Relaxed structures: amorphous Hf84Mg16 oxynitride with 49% N

A learned potential made each cell by melting and quenching, and DFT then relaxed it at 0 K.

A cell of the glass, with its volume free (Hf35Mg6N30O31), relaxed in r2SCAN+rVV10:
102
Lattice="10.8576 0 0 0 10.8576 0 0 0 10.8576" pbc="T T T"
O 9.723 5.662 0.15
O 10.578 3.106 0.338
Mg 6.179 2.679 0.429
O 2.123 3.81 0.427
Mg 0.273 7.15 0.402
O 7.995 3.51 0.466
O 1.818 9.17 0.676
Hf 5.689 8.259 0.838
Mg 3.449 10.479 0.826
O 7.013 6.478 0.865
N 4.116 6.756 0.865
Hf 8.541 9.652 0.902
N 4.66 4.026 0.964
Mg 9.146 2.166 1.545
Hf 0.615 4.475 1.744
Hf 8.21 5.138 1.828
O 5.378 1.591 1.928
Hf 3.478 2.656 1.923
Hf 0.735 10.463 1.878
N 0.937 6.513 2.198
N 7.055 9.059 2.204
Hf 2.826 7.68 2.259
O 2.488 0.717 2.406
N 4.262 9.318 2.423
Hf 4.991 5.309 2.603
N 9.882 9.507 2.564
O 10.556 1.202 2.687
Mg 5.932 10.666 2.659
N 9.771 3.93 2.776
O 7.795 1.093 2.852
N 6.864 4.309 3.104
N 1.806 3.617 3.18
N 8.944 6.644 3.377
N 3.472 6.3 3.594
N 1.623 9.135 3.587
Hf 6.378 2.432 3.652
N 4.448 3.383 3.736
Hf 10.741 7.903 3.687
O 6 6.695 3.872
Hf 7.435 7.958 3.972
Hf 3.273 10.266 3.988
Hf 8.997 10.774 4.06
Hf 0.67 2.147 4.233
O 5.068 0.791 4.427
Hf 9.76 4.986 4.497
Hf 2.131 5.329 4.619
Mg 6.623 5.266 5.074
O 0.355 6.349 5.111
N 7.394 9.849 5.113
N 2.119 0.982 5.261
N 10.055 9.087 5.327
N 10.061 0.993 5.42
Hf 3.678 2.434 5.415
O 7.236 1.868 5.572
N 0.059 3.532 5.627
O 4.255 9.561 5.684
N 8.319 4.405 5.792
O 7.701 7.3 6.023
N 2.794 4.084 6.139
Hf 6.061 0.14 6.152
Hf 0.553 10.355 6.172
Hf 9.101 2.609 6.398
O 2.595 6.776 6.406
O 5.597 4.613 6.588
Hf 8.687 9.033 6.897
O 4.841 1.915 7.001
Hf 8.586 5.885 7.291
O 1.537 8.831 7.31
Hf 3.902 5.534 7.378
Hf 3.628 8.86 7.441
Hf 1.164 3.679 7.5
Hf 0.922 6.705 7.79
O 7.711 10.694 7.813
N 10.405 5.041 7.953
O 5.125 10.333 7.952
N 10.387 10.266 7.965
O 4.551 7.327 8.149
Hf 6.28 3.484 8.189
N 9.319 7.575 8.203
O 8.223 2.572 8.301
O 2.409 2.3 8.475
N 2.217 5.23 8.616
N 10.678 2.446 8.662
Hf 3.972 1.122 8.864
N 7.682 5.177 8.927
O 2.787 10.219 8.929
Hf 9.465 0.805 9.102
O 4.822 4.569 9.06
Hf 0.964 9.52 9.43
N 5.775 1.853 9.48
Hf 9.37 3.978 9.63
O 1.15 7.518 9.575
Hf 6.561 10.634 9.578
Hf 8.334 7.078 10.021
Hf 1.239 2.11 10.229
N 7.197 8.735 10.263
Hf 3.577 5.14 10.519
N 0.247 0.32 10.632
N 8.174 0.53 10.725
O 5 10 10.701
O 3.149 1.406 10.826
O 9.786 8.399 10.812

A cell of the glass, with its volume free (Hf35Mg7N30O32), relaxed in r2SCAN+rVV10:
104
Lattice="10.8805 0 0 0 10.8805 0 0 0 10.8805" pbc="T T T"
O 2.403 5.485 0.221
Hf 6.532 6.917 0.312
O 6.72 2.455 0.602
O 8.481 6.155 0.628
Hf 3.727 9.021 0.562
N 1.572 8.594 0.732
N 4.262 0.167 0.761
N 7.657 8.652 0.79
Hf 2.914 1.869 0.939
O 1.332 3.264 1.223
Hf 9.53 7.934 1.167
O 0.037 6.207 1.407
N 1.289 0.59 1.755
Hf 5.936 4.116 1.849
Hf 9.532 4.72 1.764
Hf 1.9 6.615 1.761
N 9.315 2.291 1.91
Mg 8.807 10.837 1.906
Hf 5.618 1.216 2.183
N 4.169 2.982 2.216
O 5.899 6.27 2.251
O 6.982 10.688 2.354
O 3.343 8.171 2.478
N 10.205 9.466 2.475
O 7.763 4.584 2.709
Hf 1.397 9.614 2.698
Hf 0.38 2.25 2.794
O 2.91 5.535 3.117
O 9.063 6.828 3.16
N 6.567 2.507 3.417
N 10.403 4.169 3.592
O 4.698 0.216 3.745
Hf 4.419 6.911 3.76
Hf 8.481 2.763 3.904
O 0.925 7.875 3.982
O 1.864 2.64 4.141
Hf 3.509 3.78 4.08
Hf 7.225 6.092 4.147
Hf 6.344 9.909 4.083
Hf 9.752 8.47 4.305
O 10.186 1.44 4.408
N 6.159 7.922 4.406
O 2.273 10.223 4.506
N 5.305 5.106 4.582
N 8.256 9.816 4.776
Hf 9.919 5.353 5.172
Mg 6.191 3.24 5.359
N 8.184 4.365 5.362
O 3.294 7.196 5.365
O 4.4 2.457 5.455
Hf 3.696 0.335 5.656
N 8.669 7.138 5.701
Mg 0.852 2.496 5.824
Hf 1.898 8.569 5.804
O 10.77 9.617 5.809
Hf 9.343 0.279 5.932
N 7.81 1.777 6.042
O 2.807 4.568 6.114
O 5.855 10.388 6.051
Hf 7.311 8.475 6.406
Mg 4.358 5.898 6.526
O 10.861 4.328 6.598
N 2.357 1.432 6.84
O 3.436 9.518 6.818
O 10.364 1.733 7.136
O 5.74 7.287 7.056
Hf 8.855 3.129 7.275
N 0.813 7.562 7.288
Hf 3.573 3.009 7.4
Hf 1.557 5.56 7.512
Hf 6.753 0.602 7.644
N 8.42 9.948 7.584
Mg 10.206 8.922 7.673
Mg 6.741 5.827 7.99
N 5.064 1.637 8.063
N 5.144 4.502 8.066
O 8.474 4.967 8.104
Mg 1.011 1.104 8.284
N 3.151 6.749 8.326
Hf 4.55 8.386 8.48
N 7.774 2.216 8.841
N 2.26 3.998 8.758
O 0.562 10.046 8.852
N 5.919 10.022 9.055
N 7.435 7.285 9.213
O 0.444 5.875 9.297
Hf 1.361 8.118 9.344
Hf 4.118 0.421 9.506
Hf 5.959 3.11 9.53
N 3.083 9.431 9.517
Hf 9.264 6.072 9.593
Hf 3.951 5.436 9.738
Hf 7.909 9.219 9.705
O 10.812 1.892 9.934
O 2.136 1.005 10.034
N 9.983 8.15 9.966
O 4.141 2.519 10.276
Hf 0.897 4.058 10.288
N 4.656 7.455 10.485
N 9.685 4.151 10.583
Hf 0.402 -0.001 10.74
Hf 8.888 2.221 10.688
O 9.203 0.104 10.83
N 5.803 4.883 10.754

A cell of the glass, with its volume free (Hf34Mg7N30O30), relaxed in r2SCAN+rVV10:
101
Lattice="10.8039 0 0 0 10.8039 0 0 0 10.8039" pbc="T T T"
Hf 1.795 7.801 0.114
Hf 9.57 9.417 0.302
Hf 0.314 3.018 0.548
Hf 3.339 5.002 0.582
N 8.404 7.754 0.559
N 5.158 0.658 0.674
O 1.93 1.407 0.83
O 5.583 8.469 0.82
N 2.822 9.591 0.838
N 6.911 2.583 1.054
O 7.171 5.197 1.07
O 9.738 4.697 1.217
N 0.283 7.11 1.282
O 7.902 10.423 1.407
O 4.244 3.257 1.475
O 3.345 6.817 1.558
N 9.66 2.228 1.692
N 1.675 4.254 1.771
N 10.6 10.145 2.065
Hf 8.127 3.745 2.295
Hf 1.689 10.726 2.304
Hf 5.522 1.629 2.488
Hf 4.099 8.485 2.521
Hf 0.308 5.49 2.63
Hf 7.565 8.545 2.578
Hf 9.103 0.68 2.77
O 5.934 7.487 3.044
Mg 0.158 8.254 3.214
O 2.096 8.928 3.19
O 4.833 10.405 3.151
Mg 3.055 3.835 3.334
O 7.329 1.843 3.532
N 9.034 7.499 3.625
N 9.683 4.415 3.84
N 4.403 2.395 4.104
N 6.686 4.738 4.087
O 1.171 6.533 4.119
N 7.771 9.984 4.118
O 1.637 0.409 4.372
O 9.681 1.372 4.602
Hf 8.345 5.702 4.711
N 4.031 8.117 4.731
O 1.682 3.184 4.776
O 3.82 5.12 4.763
Hf 5.378 6.584 4.852
Mg 5.26 9.794 5.037
O 0.044 9.238 5.224
Hf 2.338 9.216 5.214
Hf 3.002 1.695 5.308
Hf 8.801 8.689 5.41
Hf 7.651 0.835 5.505
Hf 10.686 3.637 5.526
Hf 5.476 3.753 5.49
N 7.184 7.296 5.619
Hf 2.075 6.049 5.898
Hf 10.713 0.488 6.087
N 3.607 10.672 6.222
O 6.478 2.263 6.44
O 8.517 4.829 6.583
N 6.343 10.432 6.603
N 0.482 5.125 6.712
O 3.931 2.632 6.844
N 1.912 7.949 6.826
N 8.965 10.603 6.777
N 5.537 5.467 6.91
N 10.266 2.325 7.086
N 8.965 7.992 7.506
Hf 5.084 0.963 7.592
O 3.031 5.365 7.615
Hf 7.368 6.42 7.551
O 0.966 10.465 7.747
Mg 2.893 9.649 7.834
Hf 0.137 8.359 7.968
Hf 7.518 9.519 8.125
Mg 4.054 3.87 8.33
Hf 9.26 3.877 8.297
Mg 9.465 1.092 8.596
Hf 4.333 6.638 8.556
Mg 1.356 5.148 8.691
N 6.265 7.756 8.792
N 3.399 0.462 9.156
O 0.224 6.802 9.235
O 3.519 8.43 9.2
O 6.039 10.682 9.158
N 8.067 2.528 9.269
O 5.277 2.589 9.276
N 8.074 5.442 9.364
N 8.599 10.418 9.64
O 10.678 4.293 9.721
Hf 1.451 0.187 9.843
O 0.107 1.584 9.849
O 2.73 3.6 9.887
N 0.498 9.197 9.948
N 5.099 5.401 10.03
O 2.558 6.192 9.955
Hf 6.731 3.903 10.233
Hf 4.563 9.764 10.409
Hf 7.193 0.919 10.594
Hf 3.817 1.98 10.64
Hf 9.701 6.164 10.649
Hf 6.616 6.891 10.712

A cell of the glass, with its volume free (Hf33Mg6N28O30), relaxed in r2SCAN+rVV10:
97
Lattice="10.7112 0 0 0 10.7112 0 0 0 10.7112" pbc="T T T"
O 10.146 2.638 0.062
O 10.073 10.654 0.073
Hf 1.466 3.408 0.256
N 7.078 4.457 0.376
N 10.69 5.006 0.377
O 2.997 7.809 0.487
O 0.327 8.298 0.47
Hf 4.836 8.711 0.514
Hf 1.365 6.471 0.645
N 7.749 1.596 1.053
O 2.595 4.925 1.191
O 3.229 10.436 1.151
O 5.679 10.468 1.245
Hf 7.064 6.442 1.276
Hf 10.064 1.235 1.589
N 8.357 8.847 1.828
Hf 1.815 9.135 1.762
Hf 6.697 3.179 2.032
O 5.543 7.612 2.18
O 0.704 2.798 2.271
Hf 9.952 4.602 2.351
Hf 7.419 10.572 2.436
N 8.721 6.171 2.481
O 0.66 10.546 2.564
O 6.063 5.11 2.692
Mg 4.037 5.453 2.805
N 0.993 7.37 2.831
Hf 4.193 0.284 2.879
N 8.374 3.505 3.138
O 5.37 2.083 3.179
Hf 9.653 7.874 3.249
N 9.074 0.685 3.393
N 3.287 9.112 3.352
O 3.356 3.875 3.615
N 5.946 10.195 3.89
O 2.816 1.305 3.987
O 0.319 4.649 4.116
Hf 5.14 8.186 4.097
Hf 1.658 3.029 4.166
Hf 7.496 5.187 4.334
Hf 2.203 7.678 4.548
N 3.898 6.638 4.601
Hf 0.472 10.6 4.597
Hf 9.019 2.225 4.785
O 9.137 6.553 4.823
O 6.753 7.142 4.787
Hf 4.471 2.966 5.052
N 9.963 8.975 5.175
N 0.283 1.829 5.304
N 5.984 4.223 5.438
Hf 6.17 0.118 5.818
N 8.655 4.111 5.796
N 1.851 9.515 5.762
Hf 10.276 5.347 5.985
N 7.759 1.456 6.195
O 1.355 6.642 6.223
N 2.747 3.607 6.294
Hf 8.12 7.741 6.275
O 4.822 9.21 6.305
Mg 5.094 5.983 6.395
N 4.74 1.422 6.591
N 7.375 9.547 6.89
Hf 7.177 3.327 7.071
Hf 0.434 8.442 7.069
Mg 0.962 2.477 7.189
Hf 3.226 10.207 7.19
N 9.697 6.886 7.395
N 6.712 6.862 7.51
O 0.315 4.428 7.667
Hf 2.315 5.211 7.651
O 3.73 6.57 7.8
Hf 8.443 0.218 7.976
O 2.346 1.176 8.092
O 10.233 1.381 8.096
Hf 4.079 2.675 8.249
N 5.457 4.154 8.162
Hf 6.101 8.656 8.437
N 1.781 9.327 8.435
O 9.905 9.5 8.43
N 8.332 4.442 8.612
O 7.388 1.821 8.819
Hf 6.574 5.567 9.115
Hf 9.899 5.72 9.097
Mg 2.946 7.825 9.116
Hf 0.669 0.206 9.198
O 2.497 3.787 9.199
O 1.355 6.461 9.243
N 4.384 9.528 9.244
N 7.463 9.834 9.562
O 4.727 1.79 9.889
Mg 3.384 0.485 10.125
Hf 8.301 3.028 10.143
O 8.613 6.86 10.226
Mg 6.353 0.727 10.284
N 5.945 7.286 10.259
O 1.654 1.387 10.621
Hf 9.023 8.86 10.56

A cell of the glass, with its volume free (Hf35Mg6N30O31), relaxed in r2SCAN+rVV10:
102
Lattice="10.922 0 0 0 10.922 0 0 0 10.922" pbc="T T T"
Hf 3.808 7.345 0.028
N 10.843 8.819 0.009
Hf 1.453 10.135 0.164
N 8.699 0.145 0.303
O 7.877 8.28 0.346
Hf 6.235 9.629 0.35
N 6.051 0.91 0.396
O 1.832 6.646 0.375
N 10.643 3.858 0.508
N 3.905 3.631 0.633
N 5.337 6.367 0.934
Hf 4.181 1.573 0.999
Hf 10.242 1.699 0.985
O 7.498 5.046 1.007
Hf 1.77 4.007 1.075
O 4.556 8.972 1.208
Mg 5.633 4.442 1.611
O 8.609 2.641 1.81
Hf 9.212 4.807 1.849
Hf 9.228 9.468 1.838
O 1.705 9.408 2.022
Hf 7.247 1.172 2.1
N 1.427 2.281 2.124
N 9.911 6.872 2.052
N 7.177 9.968 2.193
Hf 1.081 7.145 2.272
N 10.465 0.223 2.496
O 5.663 2.517 2.5
O 3.525 0.479 2.56
N 1.468 5.106 2.779
Hf 5.319 7.233 2.833
O 3.238 7.27 2.83
Mg 3.488 9.347 2.863
Hf 1.6 0.411 3.244
N 5.205 5.233 3.661
N 7.12 7.374 3.926
Hf 1.165 3.416 3.987
N 8.619 5.077 3.959
Mg 3.161 5.568 3.968
Hf 9.287 7.187 3.981
N 9.184 9.303 4.04
O 10.16 2.61 4.093
N 5.002 9.132 4.202
Hf 7.023 9.524 4.217
N 7.527 0.801 4.31
Hf 4.9 3.119 4.273
O 0.536 7.335 4.293
Hf 9.599 0.602 4.456
O 2.375 9.949 4.557
O 1.503 1.515 4.923
N 3.039 3.56 4.891
Hf 6.712 5.675 5.044
Hf 9.319 3.913 5.427
O 4.875 1.232 5.468
O 0.259 4.63 5.524
N 6.423 3.524 5.583
Hf 3.986 10.211 5.582
O 2.737 6.137 5.744
Hf 6.815 1.641 6.149
Hf 0.838 6.559 6.132
O 9.566 7.122 6.073
N 10.481 10.805 6.162
O 8.885 2.059 6.326
O 7.304 9.497 6.342
Hf 2.548 2.34 6.6
Hf 9.379 9.262 6.71
N 5.73 6.455 6.767
O 8.344 4.781 7.038
Hf 3.745 6.983 7.243
N 4.291 8.987 7.257
O 3.17 0.578 7.428
Mg 5.647 4.332 7.356
O 1.803 7.809 7.397
Hf 10.131 1.217 7.682
N 0.865 2.487 7.81
O 3.878 3.44 7.806
Hf 6.303 8.503 7.816
Hf 9.225 6.393 8.03
O 6.723 2.242 8.155
N 0.277 5.716 8.313
N 10.354 8.309 8.297
N 8.803 10.657 8.367
Mg 7.787 3.816 8.824
N 7.86 7.669 8.789
Hf 3.952 10.34 8.877
N 6.038 10.315 9.113
O 9.218 2.496 9.204
N 3.364 6.265 9.161
Hf 10.82 3.962 9.336
O 6.03 4.777 9.316
Hf 1.065 7.446 9.266
Mg 1.922 1.787 9.452
Hf 7.458 0.892 9.572
Hf 3.911 4.374 9.602
O 8.807 5.252 9.671
O 5.478 7.933 9.816
O 2.609 8.948 9.85
Hf 9.167 9.147 9.769
O 1.894 3.749 9.874
N 3.17 0.576 10.437
O 0.433 0.867 10.365
Hf 6.966 6.412 10.429

A cell of the glass, with its volume free (Hf32Mg7N28O29), relaxed in r2SCAN+rVV10:
96
Lattice="10.7656 0 0 0 10.7656 0 0 0 10.7656" pbc="T T T"
N 4.827 1.12 0.069
Hf 3.628 10.211 0.062
Hf 0.538 1.466 0.23
Hf 3.441 2.68 0.219
N 1.435 3.386 0.23
O 8.077 8.366 0.214
O 4.707 6.737 0.323
O 5.515 9.425 0.4
Hf 8.263 2.494 0.534
Hf 9.052 10.077 0.881
N 2.284 0.784 1.085
N 4.527 4.047 1.082
Mg 0.344 5.037 1.106
O 7.165 5.884 1.069
Hf 6.202 7.722 1.214
Mg 6.123 0.515 1.52
Hf 1.539 8.264 1.574
O 9.908 1.284 1.684
O 9.571 3.983 1.716
O 10.396 8.817 1.874
O 3.188 9.267 1.982
N 6.987 2.996 2.081
O 1.381 6.375 2.18
O 7.639 10.233 2.31
Hf 7.868 4.832 2.658
Hf 2.837 0.248 3.046
Hf 4.966 3.649 3.053
N 6.041 7.834 3.152
O 5.033 10.717 3.271
Hf 10.089 2.812 3.398
N 3.613 2.111 3.489
O 9.08 6.361 3.467
O 3.792 5.22 3.691
Mg 9.873 8.151 3.729
O 6.293 5.209 3.833
O 1.239 9.843 3.936
O 0.531 4.345 4.017
Hf 6.728 9.547 3.978
Hf 1.955 5.827 4.105
O 3.165 7.549 4.44
N 8.72 3.709 4.58
Hf 5.059 6.74 4.611
N 0.268 1.732 4.835
O 5.994 2.823 4.769
N 8.75 9.42 4.897
Hf 4.788 1.292 5.024
O 6.613 0.363 5.33
Hf 9.455 5.574 5.285
N 0.551 7.089 5.284
Hf 2.061 8.817 5.518
Hf 10.245 10.752 5.553
Mg 7.726 1.983 5.71
Mg 6.666 4.4 5.663
N 3.431 10.458 5.762
O 2.213 4.838 6.014
N 5.895 8.409 5.986
Hf 0.742 3.378 6.096
O 7.82 5.981 6.239
N 5.084 5.536 6.356
O 3.89 2.349 6.587
Hf 7.608 9.781 6.774
N 8.95 0.641 6.913
O 0.923 10.194 6.888
O 7.232 3.163 7.185
N 10.341 4.738 7.172
Hf 2.489 0.968 7.264
Hf 1.095 6.468 7.283
Hf 4.557 9.399 7.292
Hf 3.797 4.323 7.46
N 2.586 7.992 7.468
Hf 6.393 6.76 7.599
N 1.382 2.584 7.816
N 5.98 10.701 8.007
N 7.906 8.39 8.211
O 10.688 7.71 8.386
Hf 8.417 4.02 8.479
N 2.294 5.396 8.657
O 5.099 8.067 8.737
O 4.943 5.491 8.848
N 2.944 10.572 8.836
Mg 9.264 0.841 8.877
Hf 1.153 9.304 8.881
N 7.605 5.806 9.048
O 4.248 2.989 9.097
Hf 5.906 1.655 9.214
Hf 0.692 4.042 9.219
Hf 3.488 6.958 9.394
Hf 8.976 7.198 9.505
Mg 6.752 9.511 9.595
N 9.763 2.718 9.652
N 7.027 3.292 9.895
N 10.588 10.46 10.045
O 10.356 5.626 10.112
N 2.169 8.313 10.423
N 7.723 0.59 10.472
Hf 5.878 4.891 10.565
